Relaxed structures from a DFT study of Ag on Cd's site at the intrinsic stacking fault on (111) in CdTe (F-43m)

They can include metastable forms and reference structures, such as a clean host or a free molecule. Learned potentials proposed many of the starting structures, and made any amorphous part.

A guest at one site (AgCd59Te60, charge -1), relaxed in r2SCAN:
120
Lattice="13.9106 -8.0313 0 0 16.0625 0 0 0 18.9464" pbc="T T T"
Te 6.954 -4.015 2.826
Te 11.592 -4.015 2.826
Te 4.636 0.004 2.835
Te 9.275 -0.001 2.838
Te 2.321 4.014 2.835
Te 6.951 4.014 2.835
Te 11.59 4.016 2.826
Te -0.001 8.03 2.826
Te 4.636 8.034 2.838
Te 9.273 8.03 2.826
Te 13.908 8.03 2.838
Te 2.319 12.048 2.826
Cd 9.273 -5.354 3.776
Cd 2.321 -1.339 3.786
Cd 6.952 -1.339 3.785
Cd 11.594 -1.34 3.786
Cd 0.001 2.68 3.785
Cd 4.636 2.677 3.814
Cd 9.272 2.68 3.785
Cd 2.316 6.69 3.785
Cd 6.956 6.69 3.786
Cd 11.589 6.691 3.786
Cd -0.001 10.708 3.776
Cd 4.636 10.711 3.786
Te 9.273 -5.354 6.614
Te 2.319 -1.336 6.619
Te 6.953 -1.336 6.619
Te 11.595 -1.34 6.623
Te 0.002 2.677 6.619
Te 4.637 2.677 6.637
Te 9.27 2.677 6.619
Te 2.319 6.69 6.619
Te 6.953 6.69 6.619
Te 11.589 6.691 6.623
Te 0 10.708 6.614
Te 4.636 10.712 6.623
Cd 11.596 -6.689 7.573
Cd 4.636 -2.672 7.588
Cd 9.268 -2.675 7.573
Cd 2.314 1.337 7.623
Cd 6.959 1.337 7.623
Cd 11.588 1.342 7.573
Cd 0.004 5.352 7.588
Cd 4.636 5.358 7.623
Cd 9.269 5.352 7.588
Cd 2.317 9.365 7.573
Cd 6.956 9.365 7.573
Cd 0.004 13.387 7.573
Te 4.636 -2.66 10.426
Te 9.278 -2.681 10.414
Te 11.598 1.337 10.415
Te 2.359 1.363 10.427
Te 6.912 1.363 10.428
Te 0.014 5.346 10.426
Te 4.636 5.307 10.427
Te 9.259 5.346 10.426
Te 13.905 5.35 10.415
Te 2.317 9.376 10.415
Te 6.956 9.376 10.414
Te 11.585 9.368 10.414
Cd 2.304 -1.286 11.335
Cd 6.969 -1.286 11.335
Cd 0.037 2.639 11.335
Cd 9.235 2.638 11.335
Cd 2.37 6.679 11.335
Cd 6.902 6.679 11.335
Cd 9.273 -5.354 11.363
Cd 11.604 -1.345 11.351
Ag 4.635 2.678 11.379
Cd 11.579 6.686 11.351
Cd -0.001 10.709 11.363
Cd 4.636 10.723 11.351
Te 9.273 -5.354 14.211
Te 2.315 -1.325 14.197
Te 6.957 -1.325 14.197
Te 11.594 -1.34 14.203
Te 0.01 2.668 14.197
Te 4.636 2.677 14.172
Te 9.262 2.668 14.197
Te 2.331 6.688 14.197
Te 6.941 6.688 14.197
Te 11.588 6.691 14.203
Te -0.001 10.708 14.211
Te 4.636 10.712 14.203
Cd 11.604 -6.689 15.14
Cd 4.636 -2.662 15.128
Cd 9.263 -2.668 15.14
Cd 11.579 1.343 15.14
Cd 2.363 1.365 15.15
Cd 6.909 1.365 15.15
Cd 0.012 5.347 15.128
Cd 4.636 5.301 15.15
Cd 9.26 5.347 15.128
Cd 2.321 9.357 15.14
Cd 6.952 9.357 15.14
Cd 0.009 13.395 15.14
Te 4.636 -2.671 17.98
Te 9.276 -2.677 17.988
Te 2.311 1.335 18.001
Te 6.96 1.335 18.001
Te 11.592 1.336 17.988
Te 0.005 5.351 17.98
Te 4.636 5.361 18.001
Te 9.267 5.351 17.981
Te 13.907 5.355 17.988
Te 2.319 9.372 17.988
Te 6.953 9.372 17.988
Te 11.59 9.367 17.988
Cd 6.952 -4.011 18.93
Cd 11.597 -4.015 18.93
Cd 4.636 0.006 18.941
Cd 9.275 -0.001 18.944
Cd 2.323 4.012 18.941
Cd 6.949 4.013 18.941
Cd 11.586 4.016 18.93
Cd 0.002 8.027 18.93
Cd 4.636 8.034 18.944
Cd 9.27 8.027 18.93
Cd 13.907 8.03 18.944
Cd 2.32 12.052 18.93

A guest at one site (AgCd59Te60, charge -1), relaxed in r2SCAN:
120
Lattice="13.9106 -8.0313 0 0 16.0625 0 0 0 18.9464" pbc="T T T"
Cd 6.953 -4.014 0.002
Cd 0.003 0.002 0.013
Cd 4.633 0.002 0.013
Cd 9.271 0.001 0.002
Cd 2.318 4.012 0.014
Cd 11.593 4.017 0.002
Cd 0 8.029 0.002
Cd 4.636 8.029 0.002
Cd 9.275 8.032 0.002
Te 6.949 -4.01 2.838
Te 11.588 -4.013 2.824
Te 0.011 0.007 2.842
Te 4.624 0.007 2.842
Te 9.266 0.003 2.838
Te 2.318 4.002 2.842
Te 6.959 4.018 2.824
Te 11.597 4.021 2.838
Te 0.001 8.024 2.838
Te 4.635 8.024 2.838
Te 9.28 8.034 2.838
Te 2.318 12.043 2.824
Cd 9.272 -5.346 3.783
Cd 13.898 -5.347 3.833
Cd 6.937 -1.328 3.796
Cd 11.584 -1.341 3.784
Cd 4.649 2.685 3.833
Cd 9.275 2.685 3.783
Cd 2.318 6.673 3.796
Cd 6.962 6.69 3.784
Cd 11.609 6.703 3.796
Cd 0.006 10.704 3.784
Cd 4.63 10.704 3.783
Cd 2.318 14.71 3.834
Te 9.268 -5.351 6.62
Te 2.318 -1.292 6.633
Te 6.941 -1.33 6.63
Te 11.587 -1.336 6.62
Te 0.04 2.654 6.632
Te 4.596 2.654 6.632
Te 9.278 2.68 6.62
Te 2.318 6.677 6.63
Te 6.96 6.696 6.62
Te 11.605 6.701 6.631
Te -0.001 10.703 6.62
Te 4.636 10.703 6.62
Cd 11.63 -6.655 7.541
Cd 13.897 -2.728 7.541
Cd 6.917 1.376 7.54
Cd 4.65 5.303 7.54
Cd 0.051 13.4 7.54
Cd 4.586 13.4 7.54
Cd 9.261 -2.67 7.557
Ag 2.318 1.339 7.571
Cd 11.592 1.339 7.565
Cd 9.286 5.362 7.557
Cd 2.318 9.356 7.558
Cd 6.955 9.37 7.565
Te 11.602 -6.683 10.403
Te 9.271 -2.676 10.41
Te 13.907 -2.691 10.403
Te 2.318 1.339 10.369
Te 6.944 1.348 10.403
Te 11.592 1.339 10.414
Te 4.639 5.341 10.402
Te 9.275 5.355 10.41
Te 2.318 9.368 10.41
Te 6.955 9.37 10.414
Te 0.013 13.39 10.402
Te 4.623 13.39 10.403
Cd 6.942 -1.331 11.335
Cd 2.318 6.679 11.335
Cd 11.604 6.7 11.335
Cd 9.285 -5.359 11.351
Cd 2.318 -1.283 11.357
Cd 11.602 -1.346 11.351
Cd 0.047 2.65 11.357
Cd 4.589 2.65 11.357
Cd 9.262 2.672 11.351
Cd 6.944 6.685 11.351
Cd 0.001 10.721 11.351
Cd 4.635 10.721 11.351
Te 9.273 -5.354 14.204
Te 13.908 -5.352 14.213
Te 6.952 -1.337 14.193
Te 11.592 -1.338 14.204
Te 4.639 2.679 14.213
Te 9.273 2.677 14.204
Te 2.318 6.69 14.193
Te 6.955 6.693 14.204
Te 11.594 6.694 14.193
Te -0.001 10.709 14.204
Te 4.637 10.709 14.204
Te 2.318 14.721 14.214
Cd 9.268 -2.674 15.145
Cd 9.278 5.357 15.145
Cd 2.318 9.364 15.145
Cd 11.593 -6.694 15.153
Cd 4.637 -2.675 15.153
Cd 2.318 1.339 15.152
Cd 6.953 1.337 15.153
Cd 11.592 1.339 15.152
Cd 0.002 5.354 15.153
Cd 4.634 5.354 15.153
Cd 6.955 9.37 15.152
Cd -0.001 13.388 15.153
Te 11.593 -6.695 17.994
Te 4.637 -2.675 17.994
Te 9.269 -2.675 17.988
Te 2.318 1.339 17.996
Te 6.953 1.337 17.994
Te 11.592 1.339 17.995
Te 0.002 5.354 17.994
Te 4.634 5.354 17.994
Te 9.277 5.357 17.988
Te 13.909 5.357 17.994
Te 2.318 9.366 17.988
Te 6.955 9.37 17.995
Cd 11.589 -4.014 18.938
Cd 6.957 4.017 18.937
Cd 2.318 12.044 18.937

A guest at one site (AgCd59Te60, charge -1), relaxed in r2SCAN:
120
Lattice="13.9106 -8.0313 0 0 16.0625 0 0 0 18.9464" pbc="T T T"
Te 6.956 -4.016 2.826
Te 11.596 -4.018 2.824
Te 4.641 -0.003 2.837
Te 9.273 -0.002 2.826
Te 2.317 4.022 2.837
Te 6.949 4.013 2.823
Te 11.588 4.016 2.826
Te 0 8.034 2.826
Te 4.634 8.034 2.826
Te 9.271 8.029 2.826
Te 13.904 8.028 2.837
Te 2.317 12.053 2.824
Cd 9.277 -5.354 3.77
Cd 2.317 -1.331 3.78
Cd 6.955 -1.339 3.779
Cd 11.593 -1.342 3.77
Cd 0.005 2.673 3.78
Cd 4.63 2.674 3.78
Cd 9.268 2.677 3.77
Cd 2.317 6.694 3.778
Cd 6.952 6.69 3.77
Cd 11.59 6.692 3.778
Cd 0 10.712 3.77
Cd 4.634 10.712 3.77
Te 9.274 -5.354 6.613
Te 2.317 -1.335 6.622
Te 6.957 -1.34 6.62
Te 11.592 -1.339 6.613
Te 0.002 2.676 6.622
Te 4.633 2.676 6.622
Te 9.271 2.677 6.613
Te 2.317 6.696 6.619
Te 6.953 6.692 6.613
Te 11.588 6.691 6.619
Te -0.001 10.71 6.613
Te 4.635 10.71 6.614
Cd 11.593 -6.693 7.576
Cd 4.635 -2.675 7.576
Cd 9.274 -2.678 7.576
Cd 2.317 1.339 7.603
Cd 6.953 1.339 7.576
Cd 11.591 1.339 7.568
Cd 0 5.353 7.576
Cd 4.635 5.353 7.576
Cd 9.271 5.353 7.576
Cd 2.317 9.372 7.576
Cd 6.954 9.37 7.568
Cd -0.001 13.387 7.576
Te 11.594 -6.693 10.413
Te 4.634 -2.674 10.414
Te 9.273 -2.677 10.417
Te 2.317 1.339 10.431
Te 6.951 1.339 10.413
Te 11.591 1.339 10.411
Te 0 5.352 10.414
Te 4.634 5.352 10.413
Te 9.272 5.354 10.417
Te 2.317 9.371 10.417
Te 6.954 9.37 10.411
Te 0 13.389 10.413
Cd 13.906 -5.353 11.419
Cd 6.952 -1.337 11.379
Cd 11.597 -1.34 11.371
Cd 4.638 2.679 11.42
Cd 9.268 2.673 11.371
Cd 13.908 2.683 11.371
Cd 2.317 6.69 11.379
Cd 6.948 6.691 11.371
Cd 11.593 6.694 11.379
Cd 4.637 10.714 11.371
Cd 9.276 10.704 11.371
Cd 2.317 14.721 11.42
Te 9.267 -5.352 14.211
Te 2.317 -1.291 14.224
Te 6.941 -1.331 14.218
Te 11.586 -1.335 14.211
Te 0.039 2.654 14.224
Te 4.594 2.654 14.224
Te 9.277 2.68 14.211
Te 13.908 2.672 14.211
Te 2.317 6.678 14.217
Te 6.958 6.697 14.211
Te 11.605 6.701 14.217
Te 4.636 10.703 14.211
Cd 11.629 -6.656 15.127
Cd 9.259 -2.669 15.143
Cd 13.897 -2.727 15.127
Cd 6.916 1.375 15.127
Cd 4.648 5.303 15.126
Cd 9.286 5.363 15.142
Cd 2.317 9.355 15.143
Cd 0.05 13.4 15.127
Cd 4.585 13.401 15.127
Ag 2.316 1.34 15.166
Cd 11.59 1.339 15.152
Cd 6.954 9.371 15.152
Te 4.636 -2.665 17.984
Te 9.277 -2.679 17.991
Te 2.317 1.339 17.953
Te 6.943 1.331 17.983
Te 11.591 1.339 17.996
Te 0.01 5.349 17.984
Te 4.623 5.35 17.983
Te 9.267 5.351 17.99
Te 13.907 5.367 17.984
Te 2.317 9.375 17.99
Te 6.954 9.37 17.996
Te 11.601 9.362 17.984
Cd 6.945 -4.007 18.925
Cd 11.605 -4.024 18.92
Cd 0.045 0.027 18.931
Cd 4.589 0.026 18.931
Cd 9.261 0.004 18.925
Cd 2.317 3.962 18.931
Cd 6.939 4.008 18.919
Cd 11.599 4.024 18.924
Cd 0.002 8.02 18.924
Cd 4.632 8.02 18.924
Cd 9.284 8.034 18.924
Cd 2.316 12.064 18.92

A guest at one site (AgCd59Te60, charge -1), relaxed in r2SCAN:
120
Lattice="13.9106 -8.0313 0 0 16.0625 0 0 0 18.9464" pbc="T T T"
Cd 11.59 -4.007 0
Cd 0.017 0.011 0.009
Cd 9.256 0.01 0.009
Cd 13.902 -0.003 0
Cd 2.308 4.022 0.05
Cd 6.968 4.023 0.049
Cd 11.595 4.024 0
Cd 4.636 8.012 0.009
Cd 9.281 8.029 0
Cd 2.324 12.042 0
Cd 6.95 12.041 0
Cd 4.637 -0.014 0.05
Te 11.587 -4.012 2.836
Te 0.015 0.008 2.843
Te 4.637 0.047 2.849
Te 9.261 0.008 2.843
Te 13.906 0.003 2.835
Te 2.357 3.994 2.849
Te 6.915 3.992 2.848
Te 11.597 4.019 2.836
Te 4.638 8.015 2.843
Te 9.28 8.035 2.835
Te 2.319 12.041 2.836
Te 6.954 12.042 2.836
Cd 9.273 -5.353 3.773
Cd 2.37 -1.325 3.752
Cd 6.906 -1.323 3.75
Cd 11.579 -1.331 3.768
Cd 0.037 2.712 3.751
Ag 4.634 2.679 3.777
Cd 9.235 2.713 3.75
Cd 2.307 6.644 3.752
Cd 6.97 6.642 3.751
Cd 11.607 6.701 3.768
Cd -0.001 10.708 3.773
Cd 4.637 10.692 3.768
Te 9.274 -5.354 6.618
Te 2.317 -1.326 6.608
Te 6.955 -1.326 6.607
Te 11.595 -1.34 6.616
Te 0.01 2.671 6.608
Te 4.637 2.677 6.569
Te 9.263 2.671 6.607
Te 2.329 6.687 6.608
Te 6.944 6.688 6.608
Te 11.588 6.691 6.616
Te 0 10.708 6.618
Te 4.637 10.713 6.616
Cd 4.636 -2.661 7.549
Cd 0.012 5.347 7.549
Cd 9.259 5.347 7.549
Cd 11.604 -6.688 7.553
Cd 9.263 -2.669 7.553
Cd 11.581 1.344 7.553
Cd 2.366 1.367 7.557
Cd 6.907 1.367 7.556
Cd 4.637 5.298 7.556
Cd 2.32 9.358 7.553
Cd 6.953 9.359 7.553
Cd 0.009 13.393 7.553
Te 11.592 -6.691 10.407
Te 4.636 -2.677 10.405
Te 9.271 -2.677 10.407
Te 2.316 1.337 10.415
Te 6.957 1.338 10.414
Te 11.592 1.34 10.406
Te -0.001 5.354 10.405
Te 4.636 5.357 10.414
Te 9.273 5.354 10.405
Te 2.317 9.369 10.407
Te 6.956 9.369 10.407
Te 0.001 13.385 10.407
Cd 9.274 -5.354 11.361
Cd 2.319 -1.336 11.363
Cd 6.953 -1.336 11.362
Cd 11.591 -1.338 11.355
Cd 0.002 2.678 11.363
Cd 4.636 2.678 11.36
Cd 9.271 2.677 11.362
Cd 2.319 6.691 11.362
Cd 6.954 6.691 11.363
Cd 11.592 6.693 11.355
Cd 0 10.709 11.361
Cd 4.637 10.708 11.355
Te 9.274 -5.354 14.208
Te 2.32 -1.337 14.208
Te 6.954 -1.337 14.208
Te 11.588 -1.336 14.202
Te 0.002 2.678 14.209
Te 4.637 2.677 14.208
Te 9.272 2.678 14.208
Te 2.318 6.691 14.208
Te 6.955 6.691 14.208
Te 11.597 6.696 14.202
Te 0 10.708 14.208
Te 4.637 10.703 14.202
Cd 11.595 -6.691 15.161
Cd 9.271 -2.675 15.161
Cd 13.906 -2.674 15.157
Cd 2.322 1.341 15.172
Cd 6.952 1.34 15.172
Cd 11.589 1.341 15.161
Cd 4.636 5.351 15.172
Cd 9.279 5.357 15.156
Cd 2.319 9.366 15.161
Cd 6.955 9.366 15.161
Cd 0.003 13.387 15.161
Cd 4.637 13.38 15.156
Te 11.599 -6.689 17.998
Te 9.267 -2.672 17.998
Te 13.908 -2.675 17.989
Te 2.33 1.345 18.002
Te 6.942 1.346 18.002
Te 11.585 1.342 17.998
Te 4.637 5.34 18.002
Te 9.278 5.357 17.988
Te 2.319 9.362 17.998
Te 6.954 9.362 17.998
Te 0.006 13.391 17.998
Te 4.637 13.381 17.989

A guest at one site (AgCd59Te60, charge -1), relaxed in r2SCAN:
120
Lattice="13.9106 -8.0313 0 0 16.0625 0 0 0 18.9464" pbc="T T T"
Te 6.958 -4.018 2.829
Te 11.602 -4.021 2.823
Te -0.001 0 2.785
Te 4.625 -0.007 2.822
Te 9.273 0 2.834
Te 2.305 4.011 2.822
Te 6.95 4.013 2.829
Te 11.589 4.028 2.821
Te -0.001 8.036 2.829
Te 4.636 8.031 2.834
Te 9.283 8.024 2.821
Te 2.318 12.059 2.822
Cd 9.286 -5.362 3.758
Cd 13.909 -5.41 3.768
Cd 11.594 -1.35 3.763
Cd 2.27 -1.311 3.768
Cd 6.942 -1.335 3.763
Cd 4.622 2.669 3.758
Cd 9.282 2.685 3.762
Cd 13.908 2.694 3.758
Cd 2.314 6.681 3.763
Cd 6.966 6.696 3.762
Cd 11.639 6.72 3.767
Cd 4.626 10.717 3.763
Te 9.277 -5.357 6.61
Te 2.322 -1.341 6.621
Te 6.954 -1.341 6.611
Te 11.593 -1.337 6.612
Te -0.001 2.683 6.621
Te 4.632 2.675 6.61
Te 9.271 2.678 6.611
Te 2.316 6.694 6.612
Te 6.954 6.691 6.611
Te 11.586 6.69 6.62
Te -0.001 10.713 6.61
Te 4.638 10.71 6.611
Cd 11.597 -6.696 7.569
Cd 4.636 -2.677 7.571
Cd 9.275 -2.679 7.559
Cd 2.312 1.336 7.569
Cd 6.952 1.338 7.56
Cd 11.592 1.341 7.559
Cd -0.001 5.354 7.571
Cd 4.634 5.352 7.559
Cd 9.273 5.354 7.571
Cd 2.317 9.372 7.56
Cd 6.957 9.369 7.56
Cd -0.001 13.392 7.569
Te 11.591 -6.693 10.415
Te 4.635 -2.677 10.417
Te 9.272 -2.675 10.407
Te 2.317 1.339 10.415
Te 6.956 1.338 10.407
Te 11.59 1.337 10.407
Te -0.001 5.354 10.417
Te 4.637 5.356 10.407
Te 9.273 5.355 10.416
Te 2.319 9.368 10.407
Te 6.952 9.37 10.407
Te -0.001 13.386 10.415
Cd 9.271 -5.353 11.365
Cd 2.316 -1.338 11.382
Cd 6.954 -1.337 11.371
Cd 11.59 -1.339 11.37
Cd -0.001 2.676 11.383
Cd 4.637 2.678 11.365
Cd 9.273 2.677 11.371
Cd 2.318 6.692 11.371
Cd 6.954 6.693 11.371
Cd 11.593 6.694 11.383
Cd -0.001 10.707 11.365
Cd 4.635 10.708 11.371
Te 9.268 -5.352 14.202
Te 2.305 -1.331 14.216
Te 6.948 -1.334 14.212
Te 11.591 -1.347 14.212
Te -0.001 2.662 14.217
Te 4.64 2.68 14.202
Te 9.28 2.681 14.212
Te 2.317 6.685 14.212
Te 6.961 6.697 14.212
Te 11.604 6.7 14.217
Te -0.001 10.703 14.201
Te 4.629 10.713 14.212
Cd 11.579 -6.686 15.21
Cd 4.618 -2.666 15.168
Cd 9.264 -2.679 15.161
Cd 2.33 1.346 15.212
Cd 6.957 1.347 15.161
Cd 11.597 1.332 15.162
Cd -0.001 5.334 15.167
Cd 4.644 5.352 15.161
Cd 9.289 5.364 15.169
Cd 2.311 9.364 15.161
Cd 6.952 9.378 15.161
Cd -0.001 13.371 15.211
Te 11.631 -6.716 18.01
Te 4.622 -2.67 18.003
Te 9.267 -2.674 17.997
Te 2.277 1.315 18.011
Te 6.958 1.341 17.997
Te 11.591 1.332 17.998
Te -0.001 5.338 18.003
Te 4.641 5.357 17.997
Te 9.286 5.361 18.003
Te 2.316 9.364 17.997
Te 6.949 9.373 17.997
Te -0.001 13.433 18.01
Ag 13.909 -8.03 18.941
Cd 11.578 -4.066 18.913
Cd 6.94 -4.008 18.929
Cd 4.597 0.035 18.913
Cd 9.272 0 18.936
Cd 13.909 -0.017 18.929
Cd 2.33 3.966 18.913
Cd 6.967 4.023 18.929
Cd 11.642 4.031 18.911
Cd 4.636 8.032 18.936
Cd 9.31 8.067 18.912
Cd 2.268 12.061 18.912
